Relaxed structures from a DFT study of Ti on Se's site in free-standing monolayer 2H-WSe2

They can include metastable forms and reference structures, such as a clean host or a free molecule. Learned potentials proposed many of the starting structures, and made any amorphous part.

A slab (Se71TiW36, charge -1, net moment 1 μB), relaxed in r2SCAN+rVV10:
108
Lattice="19.7951 0 0 -9.8975 17.143 0 0 0 19" pbc="T T F"
Se -0.004 1.899 7.68
Se 3.334 1.885 7.814
Se 16.462 1.888 7.816
Se -1.647 4.798 7.817
Se 1.648 4.797 7.818
Se -8.213 16.171 7.815
Se 8.214 16.167 7.814
Se 6.605 1.908 7.906
Se 9.898 1.908 7.924
Se 13.189 1.908 7.906
Se 4.954 4.764 7.895
Se 8.251 4.762 7.928
Se 11.547 4.763 7.929
Se 14.844 4.764 7.899
Se -3.304 7.619 7.91
Se 3.305 7.62 7.907
Se 6.601 7.62 7.929
Se 9.899 7.619 7.937
Se 13.196 7.621 7.931
Se 0 7.659 7.868
Se -4.95 10.475 7.928
Se -1.652 10.483 7.914
Se 1.654 10.484 7.914
Se 4.952 10.473 7.925
Se 8.249 10.474 7.93
Se 11.549 10.474 7.931
Se -6.6 13.328 7.91
Se -3.293 13.327 7.914
Se 0.001 13.333 7.918
Se 3.295 13.327 7.913
Se 6.598 13.324 7.906
Se 9.899 13.329 7.899
Se -4.916 16.171 7.871
Se -1.64 16.188 7.913
Se 1.642 16.189 7.913
Se 4.926 16.177 7.883
W -0.001 0.06 9.404
W -1.59 2.822 9.409
W 1.584 2.813 9.409
W 16.503 0.004 9.496
W 4.923 2.852 9.539
W 14.869 2.851 9.541
W -3.279 5.69 9.545
W 0.003 5.735 9.496
W 3.281 5.691 9.54
W -8.258 14.314 9.545
W 8.256 14.308 9.542
W -6.583 17.141 9.495
W 9.899 0 9.584
W 13.198 0 9.565
W 8.243 2.853 9.586
W 11.553 2.854 9.587
W 6.591 5.709 9.583
W 9.898 5.713 9.598
W 13.206 5.71 9.585
W -4.942 8.566 9.59
W -1.643 8.57 9.565
W 1.645 8.57 9.564
W 4.943 8.567 9.587
W 8.248 8.572 9.598
W 11.549 8.572 9.599
W -6.599 11.436 9.59
W -3.296 11.43 9.586
W 0 11.428 9.581
W 3.3 11.43 9.584
W 6.599 11.434 9.588
W 9.899 11.438 9.586
W -4.947 14.29 9.566
W -1.649 14.285 9.581
W 1.651 14.286 9.581
W 4.949 14.286 9.566
W -3.301 17.14 9.563
Se 3.179 1.89 11.153
Se 6.559 1.903 11.226
Se 13.233 1.903 11.229
Se 16.611 1.898 11.158
Se -1.57 4.664 11.16
Se 1.572 4.659 11.152
Se 4.915 4.741 11.22
Se 14.88 4.742 11.222
Se -3.276 7.584 11.229
Se 0.002 7.595 11.213
Se 3.278 7.583 11.227
Se -1.647 10.466 11.243
Se 1.65 10.466 11.241
Se -3.306 13.34 11.243
Se 0.001 13.333 11.245
Se 3.307 13.34 11.243
Se -6.616 13.37 11.23
Se 6.616 13.365 11.229
Se 9.898 13.371 11.223
Se -4.971 16.205 11.209
Se -1.658 16.195 11.241
Se 1.659 16.194 11.242
Se 4.98 16.208 11.203
Se -8.292 16.306 11.161
Se 8.298 16.291 11.16
Ti 0.003 1.891 11.32
Se 9.898 1.903 11.25
Se 8.237 4.755 11.253
Se 11.558 4.756 11.254
Se 6.588 7.612 11.253
Se 9.898 7.619 11.263
Se 13.208 7.612 11.256
Se -4.945 10.477 11.252
Se 4.947 10.476 11.251
Se 8.249 10.488 11.255
Se 11.547 10.488 11.256

A slab (Se71TiW36, charge -1, net moment 1 μB), relaxed in HSE06:
108
Lattice="19.7233 0 0 -9.8616 17.0809 0 0 0 19" pbc="T T F"
Se -0.001 1.897 7.675
Se 3.326 1.88 7.775
Se 16.399 1.879 7.778
Se -1.644 4.778 7.781
Se 1.646 4.785 7.777
Se -0.002 7.619 7.839
Se -8.187 16.115 7.779
Se -4.906 16.115 7.838
Se 4.906 16.118 7.84
Se 8.182 16.11 7.777
Se 6.582 1.901 7.861
Se 9.862 1.899 7.879
Se 13.141 1.9 7.863
Se 4.936 4.748 7.852
Se 8.222 4.746 7.881
Se 11.506 4.746 7.884
Se 14.791 4.748 7.86
Se -3.292 7.589 7.872
Se 3.293 7.595 7.863
Se 6.577 7.594 7.882
Se 9.864 7.593 7.891
Se 13.149 7.593 7.888
Se -4.933 10.436 7.887
Se -1.648 10.443 7.875
Se 1.644 10.444 7.871
Se 4.933 10.437 7.88
Se 8.22 10.438 7.884
Se 11.507 10.438 7.887
Se -6.578 13.281 7.87
Se -3.284 13.277 7.874
Se -0.002 13.283 7.876
Se 3.28 13.278 7.87
Se 6.573 13.278 7.863
Se 9.863 13.283 7.86
Se -1.637 16.128 7.87
Se 1.635 16.129 7.869
W -0.003 0.043 9.372
W -1.608 2.82 9.374
W 1.607 2.822 9.368
W 3.291 0.002 9.455
W 6.573 -0.002 9.518
W 9.861 -0.001 9.536
W 16.436 0.001 9.456
W 4.912 2.843 9.495
W 8.214 2.844 9.537
W 11.51 2.844 9.539
W 14.811 2.841 9.499
W -3.268 5.67 9.506
W 0.002 5.695 9.458
W 3.274 5.677 9.497
W 6.569 5.69 9.534
W 9.863 5.692 9.547
W 13.156 5.69 9.54
W -4.925 8.535 9.546
W -1.641 8.538 9.524
W 1.642 8.538 9.52
W 4.927 8.537 9.538
W 8.218 8.542 9.548
W -6.576 11.394 9.545
W -3.287 11.387 9.542
W -0.001 11.385 9.536
W 3.286 11.387 9.537
W 6.575 11.393 9.539
W 9.862 11.396 9.539
W -4.931 14.237 9.523
W -1.645 14.233 9.535
W 1.643 14.233 9.534
W 4.929 14.234 9.519
W -8.228 14.263 9.505
W 8.223 14.255 9.499
W 3.286 17.079 9.519
W 11.507 8.542 9.551
Se 3.185 1.889 11.111
Se 16.533 1.888 11.116
Se -1.572 4.648 11.124
Se 1.584 4.656 11.111
Se -8.263 16.243 11.122
Se 8.259 16.223 11.116
Se 6.542 1.898 11.177
Se 9.861 1.896 11.198
Se 13.18 1.895 11.18
Se 4.904 4.728 11.17
Se 8.209 4.74 11.2
Se 11.514 4.739 11.202
Se 14.821 4.724 11.176
Se -3.267 7.558 11.185
Se 0.002 7.56 11.161
Se 3.271 7.561 11.179
Se 6.566 7.585 11.2
Se 9.861 7.591 11.209
Se 13.157 7.585 11.206
Se -4.93 10.439 11.204
Se -1.641 10.428 11.196
Se 1.643 10.428 11.193
Se 4.929 10.438 11.198
Se 8.218 10.449 11.202
Se 11.503 10.45 11.206
Se -6.593 13.319 11.184
Se -3.294 13.292 11.195
Se 0 13.285 11.196
Se 3.293 13.29 11.192
Se 6.588 13.314 11.179
Se 9.859 13.321 11.175
Se -4.956 16.149 11.159
Se -1.652 16.136 11.192
Se 1.651 16.134 11.192
Se 4.956 16.146 11.156
Ti 0.017 1.899 11.325

A slab (Se71TiW36, charge -2), relaxed in r2SCAN+rVV10:
108
Lattice="19.7951 0 0 -9.8975 17.143 0 0 0 19" pbc="T T F"
Se 0.002 1.871 7.681
Se 3.343 1.884 7.843
Se 16.453 1.885 7.843
Se -1.625 4.79 7.885
Se 1.625 4.789 7.889
Se 14.843 4.767 7.95
Se 0.001 7.699 7.872
Se 9.897 13.323 7.944
Se -8.207 16.154 7.857
Se -4.92 16.175 7.933
Se 4.921 16.175 7.933
Se 8.209 16.153 7.858
Se 6.606 1.91 7.962
Se 9.898 1.912 7.972
Se 13.19 1.91 7.961
Se 4.952 4.766 7.951
Se 8.251 4.76 7.985
Se 11.544 4.759 7.984
Se -3.297 7.617 7.964
Se 3.298 7.616 7.965
Se 6.594 7.621 7.984
Se 9.898 7.616 7.993
Se 13.201 7.621 7.983
Se -4.944 10.474 7.987
Se -1.649 10.485 7.97
Se 1.65 10.484 7.97
Se 4.944 10.473 7.989
Se 8.247 10.468 7.99
Se 11.548 10.468 7.99
Se -6.594 13.32 7.96
Se -3.295 13.33 7.96
Se 0.001 13.334 7.973
Se 3.295 13.33 7.961
Se 6.594 13.32 7.96
Se -1.638 16.186 7.975
Se 1.639 16.187 7.976
W 0.002 0.067 9.434
W -1.569 2.765 9.44
W 1.572 2.763 9.443
W 3.296 0.019 9.537
W 16.501 0.017 9.537
W -0.002 5.839 9.549
W 6.596 0.004 9.617
W 9.897 0.022 9.64
W 13.201 0.004 9.617
W 4.913 2.847 9.587
W 8.249 2.848 9.642
W 11.546 2.848 9.642
W 14.883 2.848 9.586
W -3.274 5.683 9.59
W 3.275 5.683 9.592
W 6.593 5.717 9.639
W 13.202 5.717 9.638
W -4.935 8.559 9.642
W -1.618 8.563 9.616
W 1.618 8.562 9.616
W 4.936 8.558 9.644
W -6.599 11.437 9.642
W -3.292 11.447 9.64
W 0.001 11.433 9.636
W 3.29 11.447 9.641
W 6.6 11.437 9.643
W 9.897 11.449 9.639
W -4.945 14.283 9.618
W -1.655 14.273 9.636
W 1.656 14.273 9.637
W 4.946 14.283 9.618
W 8.26 14.298 9.592
W 11.535 14.299 9.591
W 9.898 5.716 9.654
W 8.244 8.559 9.654
W 11.551 8.56 9.653
Se 3.171 1.892 11.21
Se 16.627 1.893 11.206
Se -1.545 4.648 11.174
Se 1.544 4.649 11.175
Se -4.984 16.211 11.249
Se 4.985 16.212 11.249
Se -8.295 16.293 11.201
Se 8.298 16.292 11.201
Ti -0.004 1.843 11.298
Se 6.554 1.906 11.278
Se 9.898 1.908 11.314
Se 13.242 1.906 11.277
Se 4.91 4.74 11.27
Se 14.885 4.741 11.268
Se 8.238 4.752 11.308
Se 11.558 4.752 11.307
Se -3.266 7.576 11.276
Se 0 7.629 11.311
Se 3.267 7.575 11.277
Se 6.58 7.61 11.312
Se 9.898 7.617 11.319
Se 13.215 7.611 11.311
Se -4.941 10.476 11.299
Se -1.646 10.464 11.294
Se 1.646 10.464 11.295
Se 4.941 10.476 11.3
Se 8.248 10.483 11.304
Se 11.547 10.484 11.304
Se -3.311 13.345 11.305
Se 0 13.334 11.302
Se 3.311 13.345 11.306
Se -6.615 13.367 11.28
Se 6.615 13.366 11.281
Se 9.898 13.371 11.278
Se -1.659 16.193 11.29
Se 1.659 16.194 11.29

A slab (Se71TiW36, charge -2, net moment 2 μB), relaxed in r2SCAN+rVV10:
108
Lattice="19.7951 0 0 -9.8975 17.143 0 0 0 19" pbc="T T F"
Se -0.003 1.898 7.685
Se 3.331 1.889 7.828
Se 16.461 1.889 7.826
Se -1.644 4.802 7.83
Se 1.646 4.795 7.834
Se -8.207 16.169 7.828
Se 8.211 16.165 7.827
Se 6.605 1.909 7.927
Se 9.897 1.909 7.946
Se 13.189 1.908 7.926
Se 4.953 4.762 7.921
Se 14.843 4.763 7.918
Se -3.304 7.619 7.928
Se 3.306 7.618 7.928
Se 0.001 7.663 7.883
Se -1.652 10.483 7.936
Se 1.654 10.485 7.937
Se 4.951 10.471 7.949
Se -6.598 13.327 7.928
Se -3.294 13.328 7.933
Se 0.001 13.333 7.941
Se 3.295 13.328 7.934
Se 6.597 13.323 7.926
Se 9.898 13.329 7.915
Se -4.916 16.171 7.892
Se -1.639 16.189 7.937
Se 1.642 16.189 7.936
Se 4.926 16.176 7.904
Se 8.251 4.763 7.952
Se 11.546 4.764 7.953
Se 6.6 7.621 7.95
Se 9.898 7.619 7.961
Se 13.197 7.621 7.951
Se -4.949 10.474 7.951
Se 8.249 10.474 7.954
Se 11.548 10.474 7.954
W 0 0.059 9.407
W -1.588 2.82 9.414
W 1.578 2.81 9.424
W 3.314 0.008 9.51
W 16.506 0.012 9.511
W 0.005 5.742 9.51
W 6.594 -0.001 9.582
W 9.901 0.005 9.604
W 13.198 0.002 9.584
W 4.917 2.842 9.557
W 14.874 2.846 9.557
W 8.242 2.853 9.607
W 11.553 2.852 9.607
W -3.275 5.689 9.559
W 3.272 5.69 9.558
W 6.593 5.714 9.604
W 9.897 5.713 9.619
W 13.209 5.712 9.604
W -4.941 8.562 9.608
W -1.643 8.566 9.582
W 1.644 8.565 9.581
W 4.943 8.563 9.607
W 8.245 8.569 9.619
W 11.551 8.571 9.619
W -6.599 11.438 9.608
W -3.295 11.435 9.605
W -0.001 11.427 9.6
W 3.302 11.434 9.604
W 6.597 11.436 9.607
W 9.899 11.445 9.604
W -8.259 14.311 9.559
W -4.947 14.289 9.583
W -1.652 14.283 9.601
W 1.653 14.285 9.601
W 4.95 14.284 9.584
W 8.257 14.307 9.557
Se 3.169 1.892 11.172
Se 6.557 1.903 11.245
Se 13.237 1.904 11.245
Se 16.62 1.901 11.172
Se -1.564 4.661 11.168
Se 1.566 4.656 11.166
Se 4.911 4.737 11.232
Se 14.884 4.738 11.234
Se -3.274 7.581 11.245
Se 0.001 7.594 11.23
Se 3.276 7.581 11.244
Se -6.617 13.371 11.244
Se 6.618 13.367 11.245
Se 9.897 13.375 11.238
Se -4.975 16.207 11.223
Se 4.984 16.21 11.216
Se -8.293 16.308 11.168
Se 8.302 16.296 11.17
Ti -0.02 1.874 11.315
Se 9.897 1.904 11.269
Se 8.236 4.756 11.272
Se 11.56 4.757 11.27
Se 6.587 7.612 11.274
Se 9.898 7.619 11.28
Se 13.21 7.611 11.273
Se -4.945 10.476 11.266
Se -1.647 10.464 11.258
Se 1.65 10.465 11.256
Se 4.947 10.474 11.267
Se 8.25 10.489 11.269
Se 11.546 10.49 11.271
Se -3.308 13.342 11.262
Se 0 13.333 11.262
Se 3.309 13.341 11.262
Se -1.658 16.195 11.257
Se 1.66 16.195 11.259

A slab (Se71TiW36, charge +1, net moment 1 μB), relaxed in HSE06:
108
Lattice="19.7233 0 0 -9.8616 17.0809 0 0 0 19" pbc="T T F"
Se 0.007 1.894 7.665
Se 3.316 1.885 7.795
Se 16.453 1.919 7.833
Se -1.653 4.718 7.835
Se 1.642 4.809 7.765
Se -8.197 16.115 7.799
Se 8.164 16.101 7.766
Se 6.57 1.912 7.886
Se 9.861 1.907 7.898
Se 13.153 1.91 7.884
Se 8.222 4.748 7.894
Se 11.507 4.748 7.901
Se 14.791 4.745 7.886
Se 4.938 4.751 7.862
Se -3.296 7.581 7.886
Se -0.015 7.617 7.854
Se 3.29 7.604 7.867
Se 6.577 7.596 7.886
Se 9.864 7.591 7.899
Se 13.147 7.589 7.902
Se -4.94 10.434 7.9
Se -1.659 10.446 7.886
Se 1.634 10.45 7.875
Se 4.927 10.441 7.881
Se 8.216 10.435 7.887
Se 11.504 10.434 7.896
Se -6.59 13.282 7.888
Se -3.3 13.287 7.892
Se -0.014 13.293 7.887
Se 3.272 13.287 7.875
Se 6.566 13.276 7.868
Se 9.86 13.276 7.865
Se -4.927 16.129 7.872
Se -1.652 16.141 7.891
Se 1.629 16.141 7.885
Se 4.901 16.131 7.853
W 19.683 0.036 9.36
W -1.522 2.772 9.449
W 1.599 2.863 9.356
W 3.262 0.015 9.488
W 6.555 0.011 9.545
W 13.148 0.007 9.536
W 16.45 0.004 9.472
W 14.823 2.845 9.534
W 4.896 2.862 9.519
W -3.271 5.667 9.535
W 0.004 5.679 9.473
W 3.272 5.679 9.505
W 6.567 5.696 9.546
W -1.651 8.537 9.538
W 1.636 8.541 9.525
W 4.925 8.541 9.542
W -0.009 11.39 9.545
W 3.28 11.391 9.54
W 6.571 11.392 9.543
W 9.855 11.393 9.548
W -4.951 14.245 9.547
W 1.636 14.24 9.544
W 4.926 14.239 9.525
W 8.222 14.255 9.506
W 11.474 14.258 9.522
W 9.853 0.007 9.554
W 11.513 2.849 9.559
W 8.21 2.853 9.557
W 9.861 5.695 9.563
W 13.156 5.689 9.561
W 8.216 8.542 9.555
W 11.504 8.54 9.564
W 14.794 8.532 9.561
W -3.298 11.39 9.556
W 13.139 11.392 9.559
W -1.657 14.242 9.552
Se 16.546 1.878 11.146
Se -1.572 4.655 11.145
Se 1.587 4.679 11.128
Se 8.244 16.214 11.129
Se 3.187 1.904 11.169
Se 6.536 1.913 11.199
Se 9.859 1.903 11.218
Se 13.18 1.897 11.205
Se 8.206 4.749 11.218
Se 11.51 4.743 11.224
Se 14.818 4.729 11.208
Se 4.903 4.751 11.188
Se -3.271 7.564 11.207
Se -0.001 7.562 11.17
Se 3.268 7.571 11.183
Se 6.563 7.594 11.21
Se 9.856 7.594 11.224
Se 13.152 7.587 11.225
Se -4.936 10.438 11.22
Se -1.647 10.433 11.208
Se 1.637 10.433 11.199
Se 4.923 10.442 11.203
Se 8.21 10.447 11.211
Se 11.495 10.446 11.22
Se -6.607 13.311 11.202
Se -3.305 13.295 11.213
Se -0.007 13.289 11.208
Se 3.288 13.293 11.199
Se 6.581 13.312 11.184
Se 9.842 13.307 11.19
Se -1.661 16.142 11.212
Se 1.646 16.138 11.206
Se 4.955 16.147 11.169
Se -8.275 16.22 11.171
Se -4.969 16.154 11.188
Ti 0.508 1.616 11.335

A slab (Se71TiW36), relaxed in HSE06:
108
Lattice="19.7233 0 0 -9.8616 17.0809 0 0 0 19" pbc="T T F"
Se 0.006 1.894 7.708
Se 3.328 1.875 7.845
Se 16.408 1.875 7.845
Se -1.637 4.78 7.845
Se 1.649 4.782 7.844
Se -8.178 16.109 7.845
Se 8.189 16.108 7.845
Se 6.584 1.9 7.94
Se 13.15 1.9 7.939
Se 4.941 4.744 7.93
Se 14.795 4.743 7.93
Se -3.288 7.589 7.939
Se 0.006 7.619 7.914
Se 3.3 7.59 7.939
Se -1.641 10.442 7.946
Se 1.653 10.442 7.946
Se -6.571 13.276 7.94
Se -3.278 13.276 7.947
Se 3.288 13.276 7.946
Se 6.582 13.275 7.939
Se 9.867 13.277 7.93
Se -4.899 16.113 7.915
Se -1.631 16.128 7.947
Se 1.641 16.128 7.946
Se 4.909 16.113 7.914
Se 9.867 1.898 7.957
Se 8.226 4.743 7.958
Se 11.51 4.743 7.958
Se 6.582 7.589 7.958
Se 9.868 7.588 7.964
Se 13.153 7.589 7.958
Se -4.928 10.433 7.957
Se 4.94 10.433 7.957
Se 8.224 10.433 7.958
Se 11.511 10.433 7.958
Se 0.005 13.282 7.951
W 0.005 0.061 9.431
W -1.58 2.81 9.433
W 1.593 2.812 9.431
W 3.287 0 9.526
W 16.446 -0.001 9.525
W 0.006 5.685 9.525
W 4.907 2.84 9.574
W 8.217 2.843 9.616
W 11.518 2.843 9.615
W 14.828 2.839 9.573
W -3.263 5.666 9.573
W 3.275 5.667 9.573
W 6.573 5.686 9.612
W 9.868 5.689 9.624
W 13.163 5.686 9.612
W -4.921 8.532 9.615
W -1.637 8.534 9.595
W 1.649 8.534 9.595
W 4.933 8.532 9.615
W 8.223 8.538 9.624
W 11.512 8.537 9.623
W -6.572 11.39 9.616
W -3.282 11.384 9.613
W 0.006 11.382 9.61
W 3.294 11.384 9.613
W 6.583 11.39 9.615
W 9.867 11.392 9.612
W -4.928 14.233 9.596
W -1.64 14.232 9.611
W 1.651 14.232 9.61
W 4.939 14.233 9.595
W -8.224 14.258 9.574
W 8.235 14.258 9.573
W -3.285 17.079 9.596
W 0.005 17.079 9.613
W 3.296 17.079 9.595
Se 3.18 1.883 11.189
Se 16.554 1.881 11.189
Se -1.57 4.65 11.189
Se 1.582 4.651 11.188
Se 4.906 4.725 11.249
Se 14.829 4.724 11.248
Se 0.006 7.555 11.231
Se 9.867 13.316 11.249
Se -4.955 16.146 11.232
Se 4.965 16.145 11.231
Se -8.258 16.232 11.189
Se 8.268 16.232 11.189
Ti 0.009 1.893 11.292
Se 6.543 1.896 11.255
Se 9.867 1.895 11.275
Se 13.192 1.896 11.254
Se 8.214 4.738 11.279
Se 11.521 4.737 11.279
Se -3.264 7.555 11.254
Se 3.275 7.555 11.254
Se 6.572 7.582 11.279
Se 9.868 7.588 11.285
Se 13.163 7.581 11.278
Se -4.925 10.435 11.275
Se -1.637 10.425 11.268
Se 1.648 10.425 11.268
Se 4.937 10.435 11.275
Se 8.225 10.445 11.279
Se 11.509 10.445 11.279
Se -6.589 13.314 11.255
Se -3.29 13.288 11.269
Se 0.006 13.282 11.271
Se 3.301 13.288 11.268
Se 6.6 13.313 11.254
Se -1.648 16.133 11.269
Se 1.659 16.133 11.268

A slab (Se71TiW36, charge -1, net moment 1 μB), relaxed in HSE06:
108
Lattice="19.7233 0 0 -9.8616 17.0809 0 0 0 19" pbc="T T F"
Se -0.002 1.899 7.675
Se 3.322 1.881 7.774
Se 16.406 1.885 7.784
Se -1.647 4.777 7.784
Se 1.642 4.791 7.775
Se -0.005 7.619 7.841
Se -8.185 16.11 7.773
Se -4.904 16.117 7.836
Se 4.904 16.122 7.84
Se 8.177 16.11 7.774
Se 6.577 1.904 7.868
Se 9.86 1.902 7.885
Se 13.144 1.903 7.868
Se 4.934 4.746 7.855
Se 8.219 4.746 7.886
Se 11.503 4.746 7.888
Se 14.788 4.747 7.863
Se -3.295 7.593 7.869
Se 3.291 7.599 7.86
Se 6.575 7.593 7.883
Se 9.862 7.592 7.892
Se 13.147 7.592 7.888
Se -4.935 10.437 7.885
Se -1.649 10.446 7.872
Se 1.642 10.447 7.869
Se 4.93 10.438 7.878
Se 8.217 10.437 7.882
Se 11.505 10.437 7.886
Se -6.579 13.28 7.868
Se -3.285 13.28 7.873
Se -0.004 13.287 7.876
Se 3.278 13.281 7.869
Se 6.57 13.277 7.86
Se 9.862 13.282 7.855
Se -1.638 16.132 7.873
Se 1.633 16.133 7.872
W 0 0.041 9.363
W -1.603 2.822 9.384
W 1.607 2.825 9.365
W 6.57 0 9.521
W 9.86 0 9.54
W 13.147 0 9.522
W 16.435 0.002 9.456
W 4.902 2.843 9.501
W 8.211 2.846 9.543
W 11.51 2.845 9.544
W 14.816 2.842 9.505
W -3.272 5.676 9.505
W -0.003 5.693 9.458
W 3.273 5.682 9.495
W 6.566 5.691 9.537
W 13.154 5.69 9.542
W -4.927 8.537 9.544
W -1.644 8.542 9.522
W 1.64 8.542 9.518
W 4.924 8.539 9.537
W 8.215 8.542 9.548
W -6.577 11.394 9.543
W -3.289 11.389 9.54
W -0.003 11.388 9.535
W 3.284 11.389 9.535
W 6.572 11.393 9.537
W 9.86 11.396 9.536
W -4.933 14.238 9.521
W -1.647 14.236 9.536
W 1.641 14.236 9.534
W 4.928 14.236 9.517
W -8.229 14.261 9.501
W 8.22 14.253 9.494
W -6.571 17.079 9.453
W 9.86 5.693 9.551
W 11.505 8.542 9.551
Se 3.17 1.884 11.117
Se 16.542 1.887 11.124
Se -1.582 4.657 11.124
Se 1.587 4.664 11.108
Se -8.265 16.242 11.117
Se 8.259 16.222 11.107
Se 6.536 1.899 11.181
Se 9.859 1.897 11.202
Se 13.182 1.897 11.183
Se 4.898 4.731 11.172
Se 8.205 4.742 11.204
Se 11.513 4.741 11.206
Se 14.821 4.728 11.178
Se -3.27 7.563 11.184
Se 0 7.562 11.158
Se 3.269 7.566 11.177
Se 6.563 7.587 11.201
Se 9.859 7.593 11.21
Se 13.156 7.587 11.206
Se -4.931 10.441 11.202
Se -1.643 10.431 11.195
Se 1.641 10.431 11.191
Se 4.927 10.441 11.197
Se 8.216 10.451 11.201
Se 11.501 10.451 11.204
Se -6.595 13.319 11.181
Se -3.297 13.293 11.194
Se -0.002 13.286 11.196
Se 3.292 13.291 11.191
Se 6.588 13.315 11.177
Se 9.857 13.321 11.171
Se -4.959 16.148 11.16
Se -1.655 16.136 11.194
Se 1.65 16.135 11.194
Se 4.956 16.147 11.157
Ti 0.052 1.861 11.325

A slab (Se71TiW36, charge -2), relaxed in HSE06:
108
Lattice="19.7233 0 0 -9.8616 17.0809 0 0 0 19" pbc="T T F"
Se -0.058 1.93 7.627
Se -4.822 16.067 7.721
Se 16.378 1.886 7.801
Se -1.662 4.801 7.802
Se 1.645 4.812 7.763
Se 8.16 16.096 7.762
Se 3.273 1.817 7.861
Se 6.558 1.878 7.917
Se 9.856 1.895 7.928
Se 13.133 1.903 7.909
Se 4.931 4.72 7.886
Se 8.211 4.727 7.936
Se 11.497 4.745 7.935
Se 14.778 4.753 7.901
Se -3.3 7.603 7.909
Se -0.002 7.63 7.87
Se 3.298 7.593 7.899
Se 6.578 7.585 7.923
Se 9.862 7.591 7.937
Se 13.144 7.599 7.934
Se -4.931 10.445 7.927
Se -1.642 10.448 7.913
Se 1.65 10.447 7.909
Se 4.938 10.434 7.916
Se 8.225 10.438 7.923
Se 11.517 10.453 7.936
Se -6.565 13.308 7.916
Se -3.28 13.281 7.935
Se 0.006 13.283 7.916
Se 3.283 13.276 7.909
Se 6.579 13.275 7.898
Se 9.883 13.296 7.885
Se -1.637 16.129 7.937
Se 1.637 16.126 7.913
Se 4.898 16.116 7.871
Se -8.152 16.185 7.862
W 19.634 0.115 9.363
W -1.605 2.823 9.381
W 1.498 2.865 9.364
W 4.875 2.832 9.537
W 14.808 2.847 9.538
W -3.279 5.681 9.538
W 0.014 5.691 9.47
W 3.269 5.661 9.521
W -8.231 14.288 9.535
W 8.237 14.266 9.52
W -6.316 16.936 9.508
W 6.586 17.071 9.47
W 9.881 0.003 9.588
W 8.209 2.822 9.589
W 11.504 2.843 9.588
W 6.553 5.681 9.576
W 9.854 5.691 9.596
W 13.152 5.692 9.585
W -4.928 8.544 9.588
W -1.639 8.542 9.559
W 1.644 8.538 9.551
W 4.93 8.535 9.575
W 8.217 8.541 9.59
W 11.503 8.548 9.596
W -6.557 11.408 9.589
W -3.281 11.371 9.587
W 0.007 11.387 9.578
W 3.295 11.383 9.575
W 6.578 11.391 9.575
W 9.862 11.412 9.575
W -1.624 14.223 9.584
W 1.648 14.23 9.578
W 4.934 14.235 9.551
W -4.91 14.329 9.567
W -3.363 17.014 9.567
W 3.289 17.077 9.56
Se 3.108 1.829 11.089
Se 16.545 1.88 11.141
Se -1.573 4.658 11.14
Se 1.575 4.655 11.143
Se 8.261 16.235 11.145
Se -8.246 16.32 11.087
Ti 0.003 1.891 11.211
Se 6.511 1.877 11.219
Se 13.183 1.894 11.221
Se 4.884 4.707 11.21
Se 8.192 4.727 11.241
Se 11.508 4.74 11.249
Se 14.821 4.729 11.216
Se 3.27 7.549 11.204
Se -3.267 7.564 11.221
Se 0.005 7.551 11.185
Se 6.562 7.58 11.24
Se 13.154 7.592 11.249
Se -1.632 10.424 11.239
Se 1.651 10.422 11.229
Se 4.936 10.436 11.236
Se 8.222 10.455 11.24
Se 11.508 10.469 11.241
Se -3.293 13.293 11.227
Se 0.012 13.279 11.246
Se 3.305 13.288 11.229
Se 6.603 13.321 11.204
Se 9.871 13.344 11.209
Se -6.589 13.35 11.218
Se -1.654 16.135 11.226
Se 1.663 16.129 11.24
Se 4.97 16.149 11.184
Se 9.858 1.892 11.253
Se 9.857 7.594 11.254
Se -4.927 10.445 11.252
Se -4.883 16.102 11.373
